Relaxed structures: Cmcm ZrGe2(001) on Cm B4C(010)

4 cells of ZrGe2(001) on 3 of B4C(010), with [310] along [102]; the film is strained by +3.8% and −3.1% in the plane and −0.3% along its normal. The learned potential PET-MAD placed the film on the substrate, for up to three pairs of terminations. DFT then relaxed up to 6 Å on each side of the interface, with the rest of the substrate held and the rest of the film rigid, and the same atoms of each slab alone.

The interface (216 B, 54 C, 56 Ge and 28 Zr atoms), relaxed in r2SCAN+rVV10:
354
Lattice="5.8719 7.6664 0 -9.252 7.6664 0 0 0 43.2" pbc="T T F"
B -2.037 4.873 6.825
B 3.004 4.873 6.825
B -5.673 5.702 6.818
B -0.632 5.702 6.818
B -1.206 12.539 6.825
B -4.843 13.369 6.818
B -0.633 4.168 7.352
B -7.071 6.408 7.361
B -2.03 6.408 7.361
B 3.011 6.408 7.361
B -4.844 11.834 7.352
B 0.198 11.834 7.352
B -1.742 1.477 7.879
B -5.953 9.144 7.879
B -0.911 9.144 7.879
B -2.145 3.764 8.128
B -4.579 5.272 8.138
B 0.462 5.272 8.138
B -5.524 6.823 8.113
B -0.483 6.823 8.113
B 4.559 6.823 8.113
B -6.356 11.43 8.128
B -1.315 11.43 8.128
B -3.748 12.939 8.138
C -2.768 2.388 8.232
C -2.983 5.303 8.158
C 2.059 5.303 8.158
C -4.944 8.226 8.24
C 0.098 8.226 8.24
C 5.139 8.226 8.24
C -6.978 10.055 8.232
C -1.937 10.055 8.232
C -2.152 12.969 8.158
B -0.576 4.009 9.074
B -7.111 6.585 9.071
B -2.07 6.585 9.071
B 2.971 6.585 9.071
B -4.787 11.676 9.074
B 0.254 11.676 9.074
B 0.041 1.019 9.488
B -4.17 8.686 9.488
B 0.872 8.686 9.488
B -7.719 9.574 9.496
B -2.678 9.574 9.496
B 2.364 9.574 9.496
B -2.081 4.847 9.577
B 2.96 4.847 9.577
B -5.606 5.761 9.561
B -0.565 5.761 9.561
B -1.251 12.513 9.577
B -4.776 13.427 9.561
B 0.037 2.723 10.046
B -7.729 7.865 10.038
B -2.688 7.865 10.038
B 2.353 7.865 10.038
B -4.174 10.389 10.046
B 0.867 10.389 10.046
B -0.004 0.007 10.935
C -0.86 1.499 10.943
B -3.47 2.926 10.931
B 1.571 2.926 10.931
C -2.786 4.381 10.938
C 2.255 4.381 10.938
C -4.94 6.261 10.931
C 0.101 6.261 10.931
B -4.214 7.674 10.935
B 0.827 7.674 10.935
B -6.71 9.08 10.937
B -1.669 9.08 10.937
B 3.372 9.08 10.937
C -5.071 9.165 10.943
C -0.029 9.165 10.943
B -2.64 10.593 10.931
C -1.956 12.048 10.938
C -4.11 13.927 10.931
B -3.866 5.317 10.981
B 1.175 5.317 10.981
B -3.036 12.984 10.981
B 0.03 2.734 11.835
B -7.722 7.855 11.843
B -2.681 7.855 11.843
B 2.361 7.855 11.843
B -4.181 10.4 11.835
B 0.861 10.4 11.835
B -2.067 4.849 12.294
B 2.975 4.849 12.294
B -5.611 5.756 12.308
B -0.569 5.756 12.308
B -1.236 12.516 12.294
B -4.78 13.422 12.308
B 0.039 1.016 12.371
B -4.172 8.682 12.371
B 0.869 8.682 12.371
B -7.716 9.589 12.357
B -2.675 9.589 12.357
B 2.366 9.589 12.357
B -0.575 4.022 12.822
B -7.117 6.567 12.83
B -2.075 6.567 12.83
B 2.966 6.567 12.83
B -4.786 11.688 12.822
B 0.255 11.688 12.822
B -1.782 1.486 13.731
C -2.846 2.435 13.731
B -2.106 3.832 13.731
B 2.936 3.832 13.731
B -4.614 5.252 13.731
C -2.961 5.339 13.731
B 0.427 5.252 13.731
C 2.08 5.339 13.731
B -5.578 6.772 13.731
B -0.537 6.772 13.731
B 4.504 6.772 13.731
C -4.904 8.223 13.731
C 0.137 8.223 13.731
C 5.179 8.223 13.731
B -5.993 9.153 13.731
B -0.952 9.153 13.731
C -7.056 10.101 13.731
C -2.015 10.101 13.731
B -1.275 11.498 13.731
B -3.784 12.918 13.731
C -2.131 13.005 13.731
B -0.575 4.022 14.639
B -7.117 6.567 14.631
B -2.075 6.567 14.631
B 2.966 6.567 14.631
B -4.786 11.688 14.639
B 0.255 11.688 14.639
B 0.039 1.016 15.09
B -4.172 8.682 15.09
B 0.869 8.682 15.09
B -7.716 9.589 15.104
B -2.675 9.589 15.104
B 2.366 9.589 15.104
B -2.067 4.849 15.167
B 2.975 4.849 15.167
B -5.611 5.756 15.153
B -0.569 5.756 15.153
B -1.236 12.516 15.167
B -4.78 13.422 15.153
B 0.03 2.734 15.626
B -7.722 7.855 15.618
B -2.681 7.855 15.618
B 2.361 7.855 15.618
B -4.181 10.4 15.626
B 0.861 10.4 15.626
C -0.856 1.506 16.526
B -3.473 2.938 16.526
B 1.568 2.938 16.526
C -2.799 4.39 16.526
C 2.243 4.39 16.526
B -3.888 5.319 16.526
B 1.154 5.319 16.526
C -4.951 6.268 16.526
C 0.09 6.268 16.526
B -4.211 7.665 16.526
B 0.83 7.665 16.526
B 5.871 7.665 16.526
B -6.72 9.085 16.526
B -1.678 9.085 16.526
B 3.363 9.085 16.526
C -5.067 9.172 16.526
C -0.025 9.172 16.526
B -2.642 10.605 16.526
C -1.968 12.056 16.526
B -3.057 12.986 16.526
C -4.12 13.935 16.526
B 0.03 2.734 17.427
B -7.722 7.855 17.435
B -2.681 7.855 17.435
B 2.361 7.855 17.435
B -4.181 10.4 17.427
B 0.861 10.4 17.427
B -2.067 4.849 17.886
B 2.975 4.849 17.886
B -5.611 5.756 17.899
B -0.569 5.756 17.899
B -7.716 9.589 17.949
B -2.675 9.589 17.949
B 2.366 9.589 17.949
B -1.236 12.516 17.886
B -4.78 13.422 17.899
B 0.039 1.016 17.963
B -4.172 8.682 17.963
B 0.869 8.682 17.963
B -0.575 4.022 18.413
B -7.117 6.567 18.422
B -2.075 6.567 18.422
B 2.966 6.567 18.422
B -4.786 11.688 18.413
B 0.255 11.688 18.413
C -2.86 2.439 19.337
B -2.11 3.829 19.314
B 2.943 3.843 19.334
B 0.436 5.248 19.317
B -4.616 5.254 19.333
C -2.963 5.338 19.309
C 2.081 5.346 19.327
B -5.582 6.769 19.328
B -0.525 6.763 19.319
B 4.503 6.766 19.334
C -4.906 8.224 19.319
C 0.147 8.221 19.323
C 5.166 8.226 19.305
B -5.991 9.161 19.299
B -0.942 9.152 19.301
B 4.073 9.152 19.305
C -7.051 10.111 19.31
C -2.007 10.1 19.311
B -1.286 11.506 19.33
B -3.787 12.921 19.35
C -2.142 13.004 19.332
B -0.585 4.022 20.213
B -7.13 6.558 20.208
B -2.053 6.551 20.196
B 2.981 6.574 20.227
B 0.227 11.693 20.242
B -4.786 11.7 20.252
B 0.024 1.02 20.648
B -2.09 4.86 20.723
B -0.531 5.72 20.734
B -4.163 8.662 20.671
B 0.867 8.665 20.692
B -7.71 9.592 20.669
B -2.656 9.585 20.677
B 2.361 9.628 20.728
B 2.955 4.866 20.793
B -5.636 5.745 20.758
B -1.282 12.524 20.788
B -4.78 13.425 20.806
B 0.035 2.748 21.181
B -2.677 7.817 21.16
B -7.747 7.851 21.159
B 2.361 7.861 21.209
B -4.143 10.407 21.219
B 0.849 10.42 21.228
C -0.854 1.504 22.074
B 1.599 2.977 22.091
C 2.161 4.42 22.06
C -2.823 4.497 22.106
C 0.06 6.128 22.144
B 0.822 7.535 22.118
B -4.232 7.592 22.116
B 5.844 7.629 22.083
B -1.649 9.03 22.056
B -6.695 9.094 22.079
C -5.047 9.135 22.078
C -0.02 9.093 22.07
B 3.371 9.132 22.139
B -3.471 2.997 22.212
C -5.098 6.239 22.212
B -2.549 10.599 22.161
C -2.001 12.13 22.171
C -4.174 13.916 22.213
B -3.984 5.325 22.291
B -3.129 12.937 22.704
B 1.191 5.276 22.762
B 0.033 2.722 22.938
B -2.629 7.805 22.943
B -7.713 7.881 22.92
B 2.402 7.893 22.994
B -4.114 10.313 22.986
B 0.816 10.263 22.985
Ge -1.514 5.57 23.344
B -4.135 8.663 23.449
B -0.018 1.076 23.474
B 0.837 8.56 23.503
B -2.573 9.453 23.518
B -7.711 9.556 23.478
Ge -6.643 5.992 23.561
B 2.307 9.554 23.603
Ge 3.829 6.575 23.867
Ge -4.817 11.677 24.431
Zr -1.904 11.448 24.833
Ge 1.254 5.886 25.041
Zr -1.163 7.611 25.125
Ge 0.562 9.991 25.087
Zr -0.363 3.499 25.18
Zr -8.662 7.327 25.218
Ge -6.889 9.999 25.293
Ge -4.456 8.26 25.368
Ge -1.66 5.285 26.806
Zr 3.492 6.496 26.824
Ge -0.711 1.387 26.867
Ge 1.733 4.179 26.925
Ge 1.016 7.89 26.922
Ge -6.593 7.963 26.941
Ge -2.354 9.232 26.863
Ge 0.118 11.907 26.92
Ge -3.136 12.915 26.893
Zr -3.239 2.726 26.954
Zr -4.937 10.506 27.059
Zr -4.105 6.527 27.231
Ge 0.531 9.895 28.718
Zr -0.291 3.541 28.83
Ge 1.365 6.042 28.817
Zr -1.128 7.401 28.812
Ge 3.679 8.622 28.811
Ge -7.046 9.829 28.844
Zr -1.99 11.239 28.832
Ge -4.695 12.548 28.828
Ge -2.971 4.753 28.878
Ge -6.228 5.988 28.899
Zr -8.715 7.366 28.858
Ge -3.857 8.694 28.876
Ge -0.497 1.467 30.723
Zr -3.252 2.76 30.724
Ge 1.816 4.128 30.723
Ge -1.342 5.3 30.723
Zr -4.097 6.594 30.724
Zr 3.465 6.594 30.724
Ge -6.591 7.962 30.723
Ge 0.971 7.962 30.723
Ge -2.187 9.133 30.723
Zr -4.942 10.427 30.724
Ge 0.126 11.795 30.723
Ge -3.032 12.966 30.723
Zr -0.251 3.553 32.555
Ge -3.047 4.824 32.604
Ge -6.164 6.005 32.604
Ge 1.398 6.005 32.604
Zr -8.658 7.386 32.555
Zr -1.096 7.386 32.555
Ge -3.892 8.657 32.604
Ge 3.67 8.657 32.604
Ge -7.009 9.838 32.604
Ge 0.553 9.838 32.604
Zr -1.941 11.219 32.555
Ge -4.737 12.49 32.604
Ge -0.48 1.483 34.416
Ge -1.325 5.316 34.416
Ge -2.17 9.15 34.416
Ge -3.015 12.983 34.416
Zr -3.228 2.764 34.538
Zr -4.073 6.598 34.538
Zr 3.489 6.598 34.538
Zr -4.918 10.431 34.538
Ge 1.815 4.116 34.585
Ge -6.592 7.949 34.585
Ge 0.97 7.949 34.585
Ge 0.125 11.783 34.585
Zr -0.344 3.531 36.236
Zr -8.751 7.364 36.236
Zr -1.189 7.364 36.236
Zr -2.034 11.198 36.236
Ge -6.241 5.992 36.324
Ge 1.321 5.992 36.324
Ge -7.086 9.825 36.324
Ge 0.476 9.825 36.324
Ge -2.717 4.963 36.485
Ge -3.562 8.797 36.485
Ge 3.999 8.797 36.485
Ge -4.407 12.63 36.485

The strained slab of Cmcm ZrGe2(001) alone (56 Ge and 28 Zr atoms), relaxed in r2SCAN+rVV10:
84
Lattice="5.8719 7.6664 0 -9.252 7.6664 0 0 0 25.6" pbc="T T F"
Ge -2.82 4.657 7.06
Ge -3.665 8.49 7.06
Ge 3.897 8.49 7.06
Ge -4.51 12.323 7.06
Ge -6.327 5.678 7.163
Ge 1.235 5.678 7.163
Ge -7.172 9.511 7.163
Ge 0.39 9.511 7.163
Zr -0.425 3.229 7.286
Zr -1.27 7.062 7.286
Zr -2.115 10.895 7.286
Zr -2.96 14.729 7.286
Ge 1.741 3.818 8.926
Ge -6.666 7.651 8.926
Ge 0.896 7.651 8.926
Ge 0.051 11.484 8.926
Zr -4.163 6.286 8.963
Zr 3.399 6.286 8.963
Zr -5.008 10.12 8.963
Zr 2.554 10.12 8.963
Ge -0.566 1.174 9.098
Ge -1.411 5.007 9.098
Ge -2.256 8.84 9.098
Ge -3.102 12.674 9.098
Zr -0.344 3.245 10.948
Ge -3.138 4.526 10.903
Ge -6.247 5.711 10.913
Ge 1.315 5.711 10.913
Zr -1.19 7.079 10.948
Ge -3.983 8.359 10.903
Ge 3.579 8.359 10.903
Ge -7.092 9.544 10.913
Ge 0.47 9.544 10.913
Zr -2.035 10.912 10.948
Ge -4.828 12.193 10.903
Zr -2.88 14.745 10.948
Ge -0.575 1.164 12.802
Ge 1.738 3.825 12.802
Ge -1.42 4.997 12.802
Zr -4.175 6.291 12.802
Zr 3.387 6.291 12.802
Ge -6.669 7.659 12.802
Ge 0.893 7.659 12.802
Ge -2.265 8.83 12.802
Zr -5.02 10.124 12.802
Zr 2.542 10.124 12.802
Ge 0.048 11.492 12.802
Ge -3.11 12.663 12.802
Zr -0.329 3.25 14.633
Zr -1.174 7.083 14.633
Zr -2.019 10.916 14.633
Zr -2.864 14.75 14.633
Ge -3.125 4.521 14.682
Ge -6.242 5.702 14.682
Ge 1.32 5.702 14.682
Ge -3.97 8.354 14.682
Ge 3.592 8.354 14.682
Ge -7.087 9.535 14.682
Ge 0.475 9.535 14.682
Ge -4.815 12.187 14.682
Ge -0.558 1.18 16.494
Ge -1.403 5.013 16.494
Ge -2.248 8.847 16.494
Ge -3.093 12.68 16.494
Zr -4.151 6.295 16.616
Zr 3.411 6.295 16.616
Zr -4.996 10.128 16.616
Zr 2.566 10.128 16.616
Ge 1.737 3.813 16.663
Ge -6.67 7.647 16.663
Ge 0.892 7.647 16.663
Ge 0.047 11.48 16.663
Zr -0.422 3.228 18.314
Zr -1.267 7.061 18.314
Zr -2.112 10.895 18.314
Zr -2.957 14.728 18.314
Ge -6.319 5.689 18.402
Ge 1.243 5.689 18.402
Ge -7.164 9.522 18.402
Ge 0.398 9.522 18.402
Ge -2.795 4.661 18.564
Ge -3.64 8.494 18.564
Ge 3.921 8.494 18.564
Ge -4.485 12.327 18.564

The interface (216 B, 54 C, 56 Ge and 28 Zr atoms), relaxed in r2SCAN+rVV10:
354
Lattice="5.8719 7.6664 0 -9.252 7.6664 0 0 0 43.2" pbc="T T F"
B -7.317 7.822 6.802
B -2.276 7.822 6.802
B 2.765 7.822 6.802
B -7.606 9.332 7.051
B -2.565 9.332 7.051
B 2.476 9.332 7.051
B -8.779 8.185 7.431
B -3.738 8.185 7.431
B 1.303 8.185 7.431
B -7.136 6.344 7.544
B -2.094 6.344 7.544
B 2.947 6.344 7.544
B -6.206 8.88 7.895
B -1.165 8.88 7.895
B 3.876 8.88 7.895
C -2.809 2.494 8.196
C -7.019 10.16 8.196
C -1.978 10.16 8.196
C -2.992 5.29 8.348
C 2.05 5.29 8.348
B -5.606 6.657 8.34
B -0.565 6.657 8.34
B 4.476 6.657 8.34
C -4.936 8.132 8.287
C 0.105 8.132 8.287
C 5.146 8.132 8.287
C -2.161 12.957 8.348
B -2.14 3.897 8.351
B 2.901 3.897 8.351
B -1.31 11.564 8.351
B -4.647 5.214 8.46
B 0.394 5.214 8.46
B -3.816 12.881 8.46
B -0.61 4.025 9.224
B -4.821 11.692 9.224
B 0.221 11.692 9.224
B -7.118 6.535 9.296
B -2.076 6.535 9.296
B 2.965 6.535 9.296
B 0.013 1.012 9.645
B -4.198 8.679 9.645
B 0.843 8.679 9.645
B -7.689 9.62 9.635
B -2.647 9.62 9.635
B 2.394 9.62 9.635
B -2.079 4.85 9.803
B 2.963 4.85 9.803
B -5.651 5.741 9.812
B -0.61 5.741 9.812
B -1.248 12.517 9.803
B -4.821 13.407 9.812
B 0.015 2.73 10.166
B -7.719 7.871 10.182
B -2.677 7.871 10.182
B 2.364 7.871 10.182
B -4.195 10.397 10.166
B 0.846 10.397 10.166
B -0.006 0.014 11.092
C -0.86 1.492 11.072
B -3.472 2.927 11.088
B 1.569 2.927 11.088
C -2.809 4.367 11.13
C 2.232 4.367 11.13
B -3.884 5.31 11.132
B 1.157 5.31 11.132
C -4.933 6.282 11.121
C 0.108 6.282 11.121
B -4.217 7.68 11.092
B 0.825 7.68 11.092
B -6.708 9.09 11.072
B -1.667 9.089 11.072
B 3.374 9.089 11.072
C -5.071 9.159 11.072
C -0.03 9.159 11.072
B -2.641 10.593 11.088
C -1.978 12.034 11.13
B -3.053 12.977 11.132
C -4.103 13.948 11.121
B 0.03 2.734 11.99
B -7.722 7.855 11.999
B -2.681 7.855 11.999
B 2.361 7.855 11.999
B -4.181 10.4 11.99
B 0.861 10.4 11.99
B -2.067 4.849 12.449
B 2.975 4.849 12.449
B -1.236 12.516 12.449
B 0.039 1.016 12.526
B -5.611 5.756 12.463
B -0.569 5.756 12.463
B -4.172 8.682 12.526
B 0.869 8.682 12.526
B -7.716 9.589 12.513
B -2.675 9.589 12.513
B 2.366 9.589 12.513
B -4.78 13.422 12.463
B -0.575 4.022 12.977
B -7.117 6.567 12.986
B -2.075 6.567 12.986
B 2.966 6.567 12.986
B -4.786 11.688 12.977
B 0.255 11.688 12.977
B -1.782 1.486 13.886
C -2.846 2.435 13.886
B -2.106 3.832 13.886
B 2.936 3.832 13.886
B -4.614 5.252 13.886
C -2.961 5.339 13.886
B 0.427 5.252 13.886
C 2.08 5.339 13.886
B -5.578 6.772 13.886
B -0.537 6.772 13.886
B 4.504 6.772 13.886
C -4.904 8.223 13.886
C 0.137 8.223 13.886
C 5.179 8.223 13.886
B -5.993 9.153 13.886
B -0.952 9.153 13.886
C -7.056 10.101 13.886
C -2.015 10.101 13.886
B -1.275 11.498 13.886
B -3.784 12.918 13.886
C -2.131 13.005 13.886
B -0.575 4.022 14.794
B -7.117 6.567 14.786
B -2.075 6.567 14.786
B 2.966 6.567 14.786
B -4.786 11.688 14.794
B 0.255 11.688 14.794
B 0.039 1.016 15.245
B -4.172 8.682 15.245
B 0.869 8.682 15.245
B -2.067 4.849 15.322
B 2.975 4.849 15.322
B -5.611 5.756 15.308
B -0.569 5.756 15.308
B -7.716 9.589 15.259
B -2.675 9.589 15.259
B 2.366 9.589 15.259
B -1.236 12.516 15.322
B -4.78 13.422 15.308
B 0.03 2.734 15.781
B -7.722 7.855 15.773
B -2.681 7.855 15.773
B 2.361 7.855 15.773
B -4.181 10.4 15.781
B 0.861 10.4 15.781
C -0.856 1.506 16.682
B -3.473 2.938 16.682
B 1.568 2.938 16.682
C -2.799 4.39 16.682
C 2.243 4.39 16.682
B -3.888 5.319 16.682
B 1.154 5.319 16.682
C -4.951 6.268 16.682
C 0.09 6.268 16.682
B -4.211 7.665 16.682
B 0.83 7.665 16.682
B 5.871 7.665 16.682
B -6.72 9.085 16.682
B -1.678 9.085 16.682
B 3.363 9.085 16.682
C -5.067 9.172 16.682
C -0.025 9.172 16.682
B -2.642 10.605 16.682
C -1.968 12.056 16.682
B -3.057 12.986 16.682
C -4.12 13.935 16.682
B 0.03 2.734 17.582
B -7.722 7.855 17.59
B -2.681 7.855 17.59
B 2.361 7.855 17.59
B -4.181 10.4 17.582
B 0.861 10.4 17.582
B -2.067 4.849 18.041
B 2.975 4.849 18.041
B -1.236 12.516 18.041
B 0.039 1.016 18.118
B -5.611 5.756 18.055
B -0.569 5.756 18.055
B -4.172 8.682 18.118
B 0.869 8.682 18.118
B -7.716 9.589 18.104
B -2.675 9.589 18.104
B 2.366 9.589 18.104
B -4.78 13.422 18.055
B -0.575 4.022 18.569
B -7.117 6.567 18.577
B -2.075 6.567 18.577
B 2.966 6.567 18.577
B -4.786 11.688 18.569
B 0.255 11.688 18.569
C -2.825 2.434 19.468
B -2.104 3.83 19.469
B 2.918 3.829 19.478
B -4.609 5.253 19.468
C -2.969 5.345 19.454
B 0.433 5.266 19.452
C 2.066 5.338 19.459
B -5.564 6.773 19.482
B -0.534 6.793 19.464
B 4.492 6.753 19.486
C -4.88 8.225 19.514
C 0.131 8.246 19.471
C 5.173 8.194 19.45
B -5.985 9.142 19.519
B 4.095 9.134 19.471
B -0.978 9.164 19.519
C -7.057 10.093 19.476
C -2.041 10.119 19.485
B -1.264 11.498 19.48
B -3.791 12.912 19.511
C -2.119 13.004 19.496
B -0.549 4.018 20.369
B 2.937 6.549 20.367
B -7.072 6.558 20.4
B -2.098 6.591 20.385
B -4.842 11.694 20.419
B 0.293 11.697 20.385
B 0.071 0.947 20.776
B -2.078 4.88 20.847
B 0.892 8.692 20.818
B -7.74 9.537 20.821
B 2.405 9.56 20.841
B 2.848 4.849 20.924
B -5.54 5.746 20.909
B -0.571 5.785 20.861
B -4.17 8.664 20.921
B -2.7 9.653 20.877
B -1.204 12.514 20.908
B -4.832 13.417 20.936
B 2.342 7.829 21.321
B 0.01 2.652 21.367
B -7.7 7.832 21.37
B -4.224 10.426 21.417
B 0.934 10.423 21.361
B -2.637 7.918 21.452
C -0.838 1.333 22.197
C -2.569 4.264 22.241
C 1.941 4.405 22.22
C -0.092 6.462 22.244
B 3.445 8.984 22.173
B -6.729 9.105 22.195
B -1.622 9.224 22.169
C 0.02 9.225 22.223
B -3.359 15.29 22.19
B -3.395 2.899 22.27
B 1.526 2.857 22.272
C -4.777 6.183 22.252
B 0.757 7.746 22.26
C -5.13 9.195 22.305
B -2.704 10.637 22.332
C -1.961 12.099 22.26
B 0.538 5.095 22.367
B -4.184 7.672 22.408
B -3.039 13.037 22.366
C -4.175 13.916 22.375
B -3.354 5.663 22.502
B -1.091 4.06 22.989
B -0.208 2.583 23.14
B 0.91 10.354 23.139
B -4.374 10.514 23.198
B 2.888 4.539 23.435
B -5.473 5.53 23.463
B -0.602 5.634 23.533
Ge 2.51 7.292 23.504
B 4.101 5.872 23.638
B -1.12 12.528 23.58
B -2.271 5.128 23.663
Zr -1.872 7.63 23.848
B 0.187 11.563 24.164
B -5.02 11.848 24.239
Ge 2.698 9.595 24.293
Ge -4.478 8.662 24.439
Ge 1.517 2.367 24.519
Zr 5.289 7.854 24.629
Ge -7.38 6.546 24.667
Zr -2.634 11.107 24.825
Ge -0.236 9.657 25.026
Ge -3.843 5.058 25.063
Ge 0.575 6.164 25.105
Zr -1.137 3.562 25.302
Zr -6.535 8.323 26.554
Ge -4.912 10.834 26.594
Zr 1.805 4.312 26.719
Ge -4.13 6.828 26.805
Ge 3.512 6.926 26.758
Ge -2.658 13.327 26.759
Ge -0.06 1.725 26.877
Ge -1.039 5.718 26.942
Ge -1.897 9.394 26.896
Zr 0.047 11.932 26.892
Ge -3.325 2.969 26.976
Zr 0.92 8.18 26.95
Ge -5.369 12.634 28.534
Ge -6.855 6.15 28.644
Ge -4.552 8.873 28.634
Ge 1.633 2.271 28.653
Ge -3.724 4.931 28.696
Ge 0.749 6.071 28.72
Zr 5.565 7.379 28.737
Ge 3.07 8.708 28.685
Zr -2.887 11.255 28.721
Zr -1.169 3.536 28.753
Zr -2.08 7.404 28.762
Ge -0.169 9.934 28.751
Ge -0.123 1.804 30.602
Ge -3.281 2.975 30.602
Zr 1.786 4.343 30.602
Ge -0.968 5.637 30.602
Ge -4.126 6.808 30.602
Ge 3.436 6.808 30.602
Zr -6.621 8.176 30.602
Zr 0.941 8.176 30.602
Ge -1.813 9.47 30.602
Ge -4.971 10.642 30.602
Zr 0.096 12.009 30.602
Ge -2.658 13.303 30.602
Zr -1.214 3.55 32.434
Zr -2.059 7.384 32.434
Zr 5.503 7.384 32.434
Zr -2.904 11.217 32.434
Ge 1.581 2.28 32.483
Ge -3.708 4.932 32.483
Ge -6.826 6.113 32.483
Ge 0.736 6.113 32.483
Ge -4.553 8.765 32.483
Ge 3.009 8.765 32.483
Ge -0.109 9.946 32.483
Ge -5.398 12.598 32.483
Ge -0.14 1.787 34.294
Ge -0.985 5.62 34.294
Ge -1.83 9.453 34.294
Ge -2.675 13.287 34.294
Zr 1.763 4.339 34.416
Zr -6.644 8.172 34.416
Zr 0.918 8.172 34.416
Zr 0.073 12.005 34.416
Ge -3.28 2.987 34.464
Ge -4.125 6.82 34.464
Ge 3.437 6.82 34.464
Ge -4.97 10.654 34.464
Zr -1.121 3.572 36.115
Zr -1.966 7.405 36.115
Zr 5.596 7.405 36.115
Zr -2.811 11.239 36.115
Ge -3.632 4.945 36.203
Ge -4.477 8.778 36.203
Ge 3.085 8.778 36.203
Ge -5.322 12.612 36.203
Ge 1.252 2.14 36.364
Ge -7.155 5.973 36.364
Ge 0.407 5.973 36.364
Ge -0.438 9.806 36.364
